Relaxed structures: amorphous Ge18Si12Te70

A learned potential made each cell by melting and quenching, and DFT then relaxed it at 0 K.

A cell of the glass, with its volume free (Ge18Si12Te70), relaxed in r2SCAN+rVV10:
100
Lattice="15.2254 0 0 0 15.2254 0 0 0 15.2254" pbc="T T T"
Si 7.273 11.008 0.017
Te 0.394 1.231 0.051
Te 11.716 6.986 0.457
Ge 13.475 12.957 0.585
Te 2.479 6.769 0.745
Te 8.85 9.209 0.739
Te 2.515 13.219 0.664
Te 11.878 14.941 1.119
Te 12.498 10.601 1.203
Te 2.888 0.589 1.502
Te 2.422 9.362 1.546
Ge 6.967 7.415 1.637
Te 14.165 6.986 1.831
Te 6.16 12.328 1.873
Ge 14.957 9.901 2.029
Te 4.846 3.987 2.218
Te 8.73 5.34 2.215
Te 0.314 12.743 2.276
Te 8.398 0.904 3.012
Te 0.651 4.015 3.039
Ge 2.832 5.471 3.03
Ge 4.76 9.267 3.392
Te 10.044 12.165 3.665
Te 12.57 0.342 3.821
Si 7.57 11.709 3.912
Si 13.373 7.652 4.224
Te 3.431 11.474 4.323
Te 1.132 1.626 4.358
Te 10.854 7.784 4.415
Ge 10.131 14.712 4.396
Te 7.299 9.305 4.55
Si 5.698 3.773 4.557
Te 14.839 9.634 4.633
Te 3.076 7.466 4.884
Te 6.68 1.545 5.101
Te 6.899 5.797 5.493
Te 6.541 13.256 5.652
Te 13.914 5.905 5.962
Te 0.995 13.823 6.072
Te 3.757 3.558 6.19
Te 10.251 4.011 6.424
Si 11.452 6.239 6.362
Te 12.737 12.252 6.466
Ge 4.549 6.008 6.574
Si 3.449 11.261 6.818
Te 0.214 2.429 6.896
Te 9.697 15.161 6.94
Te 13.045 1.052 6.964
Te 9.535 10.864 7.518
Si 14.155 14.015 7.594
Te 1.533 9.946 7.681
Ge 7.117 11.796 7.733
Te 3.222 13.661 7.74
Si 10.797 13.093 7.851
Te 5.246 10.01 8.055
Te 8.473 7.158 8.629
Te 11.229 7.402 8.601
Ge 9 4.59 8.659
Te 4.262 6.685 9.038
Te 6.848 3.214 9.063
Ge 1.112 12.035 9.365
Te 13.051 4.03 9.708
Te 2.806 4.329 9.684
Te 13.719 10.92 9.932
Te 7.103 13.244 9.92
Te 0.061 7.719 10.08
Ge 14.018 13.66 10.067
Te 11.301 14.077 10.108
Ge 10.611 4.338 10.572
Te 10.117 10.294 10.608
Te 0.932 1.699 10.88
Te 5.356 0.877 11.308
Ge 1.418 5.848 11.315
Te 2.568 11.233 11.447
Te 6.58 4.799 11.461
Si 8.005 11.451 11.513
Si 1.43 9.053 11.765
Ge 14.158 3.069 11.854
Te 6.77 9.312 11.968
Te 9.756 2.378 12.083
Te 10.117 6.319 12.296
Te 3.162 7.381 12.5
Ge 13.535 10.982 12.532
Te 3.65 14.671 12.949
Ge 5.714 2.842 12.956
Ge 12.677 7.495 13.094
Ge 2.053 1.508 13.269
Te 15.133 5.025 13.291
Te 11.192 9.991 13.251
Te 14.15 13.389 13.288
Te 12.966 1.524 13.614
Te 8.361 12.727 13.667
Si 9.984 4.224 13.79
Te 15.116 9.321 13.789
Te 3.417 3.662 13.86
Te 5.193 10.174 14.062
Te 6.452 6.156 14.341
Te 7.14 2.08 15.054
Te 12.178 3.895 15.074
Si 8.078 4.45 15.19

A cell of the glass, with its volume free (Ge18Si12Te70), relaxed in r2SCAN+rVV10:
100
Lattice="15.2315 0 0 0 15.2315 0 0 0 15.2315" pbc="T T T"
Te 11.243 2.97 0.029
Te 8.85 4.368 0.075
Si 0.579 1.119 0.305
Si 6.85 2.736 0.374
Te 12.852 12.249 0.388
Te 7.896 8.018 0.469
Si 1.614 9.125 0.598
Ge 5.107 10.374 0.735
Ge 13.83 6.663 0.815
Te 8.864 12.531 1.218
Te 0.479 11.262 1.466
Te 7.732 0.789 1.697
Te 5.147 4.032 1.723
Te 4.904 12.75 1.786
Ge 5.765 8.328 2.154
Te 12.793 8.597 2.249
Ge 0.706 3.61 2.477
Te 14.906 1.248 2.644
Ge 11.109 12.68 2.561
Ge 9.393 9.376 2.735
Te 2.209 8.16 2.864
Te 14.02 5.266 2.968
Si 7.045 12.289 2.994
Ge 15.153 9.471 3.28
Te 8.832 2.583 3.457
Te 11.571 15.055 3.524
Te 9.87 6.881 3.811
Te 3.495 0.277 3.888
Ge 6.654 3.938 3.868
Te 7.046 9.937 4.03
Te 2.409 4.401 4.293
Te 10.953 10.897 4.413
Te 7.288 14.062 4.729
Te 7.41 6.19 4.919
Te 1.382 14.016 4.889
Si 3.295 2.291 5.379
Te 14.707 11.005 5.356
Te 3.764 11.035 5.529
Te 5.54 3.168 6.123
Te 11.227 4.596 6.078
Si 11.755 14.933 6.069
Te 1.66 7.806 6.52
Te 12.847 8.285 6.527
Te 13.54 1.409 6.616
Si 1.606 10.362 6.592
Te 8.555 12.584 6.753
Ge 3.105 13.398 6.925
Te 9.194 8.356 7.143
Te 12.583 12.821 7.099
Te 5.048 8.671 7.247
Te 2.05 1.485 7.429
Te 9.818 0.506 7.51
Si 11.129 6.712 7.48
Te 14.953 4.835 7.589
Si 14.793 7.423 7.833
Ge 11.34 2.666 7.897
Ge 14.47 14.396 8.309
Te 1.4 11.861 8.602
Te 6.461 12.86 8.621
Te 6.36 6.566 8.74
Ge 6.248 10.255 8.907
Te 3.352 3.315 9.232
Te 9.088 4.071 9.329
Ge 13.021 4.018 9.36
Ge 8.579 9.54 9.404
Te 6.956 2.083 9.639
Si 1.277 4.666 9.73
Te 9.774 11.859 9.701
Te 11.427 6.119 9.927
Te 12.241 10.523 9.911
Te 14.751 8.129 10.195
Te 2.206 6.88 10.573
Te 12.856 14.78 10.553
Te 4.865 5.583 10.858
Te 4.678 9.68 10.901
Te 2.073 15.068 11.057
Te 3.712 12.769 11.201
Te 14.787 3.579 11.252
Te 8.936 8.295 11.628
Ge 12.86 12.429 11.617
Si 7.6 2.149 12.052
Te 8.968 4.368 12.254
Ge 11.081 2.497 12.53
Ge 6.527 8.765 12.475
Te 9.258 0.452 12.747
Te 6.126 13.111 12.705
Te 15.151 11.827 12.766
Si 0.718 14.247 13.028
Te 12.563 8.704 13.159
Te 10.88 12.447 13.422
Te 5.536 2.247 13.511
Te 14.086 0.581 13.755
Te 5.961 6.733 14
Te 7.048 10.829 14.125
Te 11.981 6.207 14.249
Te 3.22 10.103 14.183
Te 0.654 7.236 14.508
Ge 11.274 10.035 15.04
Te 2.221 14.477 15.055
Te 1.477 3.48 15.215

A cell of the glass, with its volume free (Ge18Si12Te70), relaxed in r2SCAN+rVV10:
100
Lattice="15.0947 0 0 0 15.0947 0 0 0 15.0947" pbc="T T T"
Ge 8.826 12.417 0.09
Te 6.722 3.556 0.479
Te 11.447 14.741 0.525
Si 12.729 11.07 0.787
Te 1.331 2.808 1.14
Te 10.429 10.019 1.24
Te 14.61 9.578 1.567
Te 13.178 5.427 1.651
Te 5.151 0.275 1.824
Si 12.931 13.174 1.788
Te 4.656 10.891 1.879
Te 8.815 2.069 1.963
Te 2.078 7.14 2.174
Te 0.226 13.903 2.166
Ge 0.534 4.971 2.418
Te 9.655 6.309 3.142
Te 8.247 13.077 3.099
Te 6.122 6.958 3.178
Te 13.32 7.768 3.222
Ge 7.117 0.556 3.607
Si 6.045 11.989 3.702
Te 12.947 2.086 3.822
Ge 10.722 0.638 3.905
Ge 9.047 3.853 4.039
Te 3.349 0.24 4.061
Ge 3.729 6.516 4.097
Te 12.024 13.24 4.228
Ge 14.138 14.93 4.293
Te 2.687 11.227 4.448
Te 3.342 3.952 4.539
Te 6.507 4.535 4.587
Si 4.399 13.19 4.826
Te 0.616 4.367 4.932
Si 10.145 7.018 5.519
Te 10.525 9.497 5.541
Te 6.425 10.514 5.826
Te 14.995 9.058 5.941
Te 12.315 5.713 5.968
Si 3.916 9.966 6.297
Te 0.621 14.446 6.344
Te 10.045 0.314 6.51
Te 3.593 7.502 6.55
Te 6.539 2.092 6.784
Te 9.399 2.994 6.924
Te 5.581 13.338 7.079
Te 8.3 6.503 7.23
Si 13.73 7.368 7.256
Te 13.162 12.421 7.379
Te 4.02 0.622 7.725
Te 12.946 2.459 7.707
Si 10.528 9.589 8.059
Te 2.718 11.196 8.18
Ge 15.029 10.39 8.3
Ge 14.674 0.612 8.426
Te 0.418 5.936 8.371
Te 5.557 4.006 8.598
Te 10.544 12.038 8.583
Si 8.807 8.261 9.048
Te 12.594 8.557 9.179
Si 14.375 3.854 9.256
Te 1.227 2.252 9.61
Te 9.342 2.859 9.809
Te 6.643 9.323 9.754
Ge 5.226 1.731 9.86
Te 14.022 13.721 9.999
Ge 7.862 11.684 10.202
Te 7.631 0.646 10.262
Te 2.943 5.475 10.659
Ge 11.813 1.716 10.962
Te 9.835 7.035 11.035
Te 5.572 13.066 10.995
Te 0.724 9.06 11.234
Te 12.959 4.318 11.3
Te 2.851 10.85 11.266
Te 7.045 5.021 11.821
Te 10.294 14.23 11.793
Te 4.172 1.874 12.298
Si 1.917 7.154 12.333
Te 14.29 0.368 12.404
Ge 4.527 4.504 12.51
Te 9.341 11.236 12.484
Ge 7.178 2.082 12.924
Ge 0.156 3.857 12.886
Ge 9.09 8.6 13.043
Te 10.198 2.086 13.237
Ge 12.381 13.941 13.296
Te 13.237 11.484 13.456
Te 3.987 7.938 13.577
Ge 5.519 13.28 13.607
Te 0.062 6.381 13.808
Te 2.397 11.177 14.118
Te 10.458 4.826 14.248
Si 7.978 5.309 14.199
Te 3.017 13.825 14.191
Te 11.253 8.098 14.472
Te 7.314 14.884 14.559
Te 6.376 11.002 14.677
Te 3.802 5.479 14.836
Te 7.413 7.642 14.929
Te 13.966 2.724 14.992

A cell of the glass, with its volume free (Ge18Si12Te70), relaxed in r2SCAN+rVV10:
100
Lattice="15.283 0 0 0 15.283 0 0 0 15.283" pbc="T T T"
Te 10.067 7.219 0.001
Te 2.381 12.751 0.191
Te 15.16 0.74 0.541
Te 11.999 0.842 0.52
Si 4.468 3.988 0.687
Si 0.064 13.49 0.731
Te 6.18 5.826 0.757
Te 14.086 6.998 1.025
Te 7.764 10.706 1.088
Te 12.813 4.311 1.289
Ge 6.871 1.71 1.565
Ge 2.801 8.7 1.826
Te 0.329 9.584 1.806
Ge 9.35 8.847 1.903
Te 11.813 9.747 2.691
Te 11.012 13.389 2.729
Te 6.74 14.684 2.74
Te 4.315 2.803 2.981
Te 14.892 3.583 3.032
Te 9.849 5.335 2.973
Ge 0.248 6.097 2.957
Ge 8.005 3.388 3.144
Te 2.812 6.443 3.099
Te 4.531 10.135 3.211
Ge 1.916 12.087 3.201
Te 14.971 13.753 3.197
Te 8.156 7.481 3.761
Te 3.597 14.108 3.814
Ge 9.087 14.743 3.872
Ge 12.046 7.368 4.086
Te 9.872 1.904 4.183
Si 11.053 11.511 4.391
Te 5.977 4.295 4.587
Te 14.625 7.562 5.069
Te 8.751 11.073 5.317
Si 3.707 10.037 5.651
Te 1.51 4.119 5.907
Te 1.444 11.105 5.853
Te 12.328 4.09 6.011
Te 12.888 11.865 6.092
Si 4.137 13.706 6.2
Te 8.797 13.67 6.224
Ge 14.563 5.344 6.548
Te 3.68 7.642 6.516
Te 10.974 7.918 6.47
Te 5.382 11.536 6.838
Te 14.429 0.6 7.022
Te 5.358 0.42 7.102
Te 8.774 4.962 7.56
Ge 12.269 9.814 7.588
Te 1.97 13.655 7.565
Si 12.723 2.303 7.708
Te 10.464 1.237 8.055
Te 7.335 8.769 8.239
Ge 3.089 0.74 8.422
Te 2.159 3.199 8.517
Te 14.658 9.135 8.674
Ge 4.847 8.044 8.84
Te 14.442 6.121 9.086
Ge 14.609 12.643 9.171
Si 7.716 6.493 9.256
Ge 9.535 3.29 9.405
Te 10.518 10.479 9.41
Te 14.902 15.221 9.693
Te 5.38 5.647 9.808
Te 13.675 3.358 9.875
Te 11.47 6.873 10.174
Te 8.296 13.61 10.232
Te 3.187 9.151 10.626
Te 4.297 12.765 10.616
Ge 11.374 4.36 10.768
Te 3.756 1.598 10.878
Te 7.528 2.538 10.855
Te 12.459 11.745 10.926
Si 14.282 9.941 11.133
Te 2.327 6.664 11.391
Te 8.974 6.65 11.434
Te 0.676 11.802 11.377
Te 11.494 0.598 11.487
Ge 8.85 0.439 11.62
Si 6.533 12.709 11.836
Te 2.931 14.567 12.199
Te 7.174 10.313 12.259
Te 14.306 8.341 12.971
Te 14.914 1.466 13.114
Te 5.967 5.814 13.232
Te 11.872 4.304 13.368
Si 12.429 1.832 13.491
Si 3.576 6.579 13.611
Te 10.908 9.432 13.843
Ge 8.517 14.853 13.866
Te 10.274 12.987 14.031
Si 8.847 10.898 14.086
Te 6.181 13.817 14.104
Ge 0.539 10.495 14.407
Te 5.247 1.93 14.737
Te 3.715 8.891 14.658
Te 2.321 4.73 14.81
Te 13.651 12.117 14.853
Te 9.201 1.702 15.194

A cell of the glass, with its volume free (Ge18Si12Te70), relaxed in r2SCAN+rVV10:
100
Lattice="15.107 0 0 0 15.107 0 0 0 15.107" pbc="T T T"
Te 4.758 2.915 0.09
Te 9.739 14.479 0.222
Te 15.013 2.778 0.63
Si 0.06 8.339 0.711
Si 7.566 8.543 0.946
Te 2.063 9.89 0.896
Te 5.686 12.981 0.9
Te 13.716 0.295 1.027
Ge 9.436 5.141 0.958
Te 12.009 4.408 1.053
Ge 0.8 12.103 1.636
Te 11.545 12.893 1.613
Te 8.398 2.944 2.314
Te 9.334 7.364 2.305
Te 5.551 9.241 2.293
Te 2.85 5.752 2.478
Te 4.593 1.554 2.761
Te 5.65 5.753 2.947
Te 14.808 7.157 2.908
Te 13.867 11.228 3.057
Te 2.569 13.304 3.141
Si 6.142 3.367 3.546
Te 12.001 1.528 3.636
Ge 10.747 14.321 3.675
Te 8.123 14.383 3.833
Ge 2.069 8.035 3.871
Te 15.078 3.603 4.207
Te 8.997 10.324 4.241
Ge 10.051 3.044 4.422
Si 6.56 9.814 4.551
Te 11.267 5.304 4.738
Ge 2.525 4.056 4.908
Te 14.494 14.887 5.19
Te 5.011 11.645 5.331
Ge 1.138 13.027 5.325
Te 0.131 10.567 5.389
Te 5.118 0.426 5.587
Ge 8.995 12.577 5.589
Ge 6.422 2.623 5.845
Te 11.51 13.245 5.912
Te 9.107 6.574 6.034
Te 1.99 6.511 6.293
Te 8.89 2.137 6.532
Te 6.236 8.261 6.596
Si 14.822 3.617 6.699
Te 14.554 6.08 7.326
Te 11.911 9.392 7.391
Te 12.856 2.198 7.547
Te 2.575 13.655 7.47
Te 1.821 2.668 7.625
Te 5.393 4.351 7.553
Ge 5.998 10.721 7.587
Ge 0.168 0.386 7.84
Te 8.162 12.158 8.032
Te 1.94 9.605 8.06
Te 10.374 7.322 8.335
Ge 11.076 11.665 8.544
Te 13.781 12.66 8.717
Ge 1.197 11.96 8.957
Te 10.137 0.378 9.498
Te 6.717 0.841 9.497
Si 6.521 3.374 9.591
Te 8.807 4.452 9.819
Te 4.99 11.599 9.807
Te 12.612 3.821 9.899
Te 4.098 0.275 10.339
Te 2.239 5.944 10.345
Te 6.021 7.76 10.286
Ge 1.251 8.367 10.263
Si 10.419 2.647 10.567
Te 13.768 8.373 10.556
Te 0.809 0.277 11.041
Te 10.822 11.519 11.273
Ge 13.608 12.017 11.395
Si 4.436 6.259 11.543
Te 1.661 12.554 11.502
Te 5.114 3.842 11.675
Ge 4.961 9.868 11.885
Ge 10.378 14.174 11.953
Te 13.407 14.682 12.124
Te 7.622 13.575 12.203
Te 2.085 9.679 12.293
Te 11.52 6.118 12.437
Te 7.924 8.897 12.379
Si 4.458 0.03 12.869
Te 14.387 3.188 13.035
Si 13.631 7.538 12.966
Te 10.346 2.293 13.088
Te 6.631 0.967 13.705
Si 12.103 4.016 13.684
Te 4.165 12.686 13.72
Te 2.699 1.445 14.003
Te 7.882 5.011 13.956
Te 4.362 7.102 13.955
Te 0.487 6.455 14.149
Si 6.886 7.319 14.137
Te 14.997 13.433 14.629
Te 13.105 9.32 14.716
Ge 7.91 12.733 14.676
Te 9.067 10.293 14.828

A cell of the glass, with its volume free (Ge18Si12Te70), relaxed in r2SCAN+rVV10:
100
Lattice="15.1674 0 0 0 15.1674 0 0 0 15.1674" pbc="T T T"
Te 15.058 7.446 0.004
Ge 4.178 0.292 0.15
Si 13.367 3.84 0.329
Te 0.697 3.396 0.51
Te 6.025 7.12 0.464
Te 8.655 4.032 0.566
Si 7.557 13.736 0.679
Ge 6.956 2.154 0.926
Te 11.992 9.805 0.927
Te 13.717 13.817 0.852
Ge 9.603 8.773 1.014
Te 4.507 2.796 1.125
Ge 2.067 12.775 1.175
Te 3.788 6.099 1.616
Te 9.923 13.987 1.609
Ge 10.509 2.32 1.833
Te 7.721 10.357 1.916
Te 15.073 11.557 1.872
Te 2.085 0.069 1.956
Te 2.309 9.135 2.06
Te 4.001 11.437 2.303
Te 5.735 14.068 2.4
Ge 7.337 5.712 2.493
Te 9.895 6.673 2.47
Te 12.528 4.128 2.744
Te 0.775 5.461 3.491
Te 7.149 1.537 3.664
Te 14.02 1.791 3.666
Ge 9.127 14.841 3.961
Te 13.738 8.585 4.167
Ge 4.079 6.548 4.269
Te 1.349 3.007 4.507
Te 12.255 12.395 4.494
Te 8.58 3.766 4.667
Te 6.431 7.594 4.764
Te 9.793 9.243 4.843
Te 11.004 1.073 5.193
Te 4.429 4.132 5.237
Si 0.341 7.2 5.323
Te 2.464 8.584 5.291
Te 7.952 12.899 5.261
Ge 10.132 11.621 5.758
Si 11.915 8.382 5.918
Te 14.924 15.048 5.924
Te 4.065 0.463 6.044
Si 12.473 14.33 6.05
Ge 6.676 5.29 6.247
Te 11.296 5.91 6.203
Te 4.488 12.86 6.308
Te 0.385 12.407 6.793
Te 15.158 6.766 7.784
Te 5.922 10.239 7.794
Si 2.548 13.001 7.924
Te 13.433 2.796 7.952
Ge 12.943 5.345 8.134
Te 12.546 9.515 8.1
Ge 10.887 11.565 8.072
Te 7.407 0.017 8.228
Te 9.333 3.349 8.322
Te 11.948 13.883 8.48
Te 8.618 7.683 8.554
Te 2.962 0.253 8.671
Te 4.953 6.067 8.767
Te 2.426 3.613 9.05
Si 6.248 8.148 9.262
Ge 0.134 2.627 9.771
Ge 9.358 5.486 9.81
Te 2.593 11.387 9.844
Si 8.238 1.721 9.897
Te 9.094 11.348 9.931
Te 0.174 15.14 9.949
Si 5.123 11.117 10.07
Si 8.179 13.686 10.127
Ge 2.796 5.902 10.403
Te 11.862 5.958 10.468
Te 0.959 7.792 11.049
Te 6.458 2.997 11.183
Te 9.666 0.187 11.346
Te 6.026 13.141 11.409
Te 5.605 9.079 11.52
Te 14.462 3.995 11.814
Te 12.796 9.417 11.889
Te 8.218 4.899 12.096
Te 13.698 0.25 12.282
Te 2.795 1.343 12.836
Te 14.888 11.184 12.838
Te 3.389 5.446 13.048
Ge 1.484 3.516 13.185
Si 1.735 7.465 13.427
Te 10.701 12.562 13.383
Ge 13.264 13.104 13.501
Te 9.268 8.476 13.59
Si 11.241 10.072 13.694
Te 2.044 13.083 13.725
Te 7.306 0.42 14.152
Te 12.901 6.01 14.262
Te 3.044 9.348 14.423
Ge 0.733 0.259 14.531
Te 11.897 2.007 14.639
Te 7.204 11.552 14.631
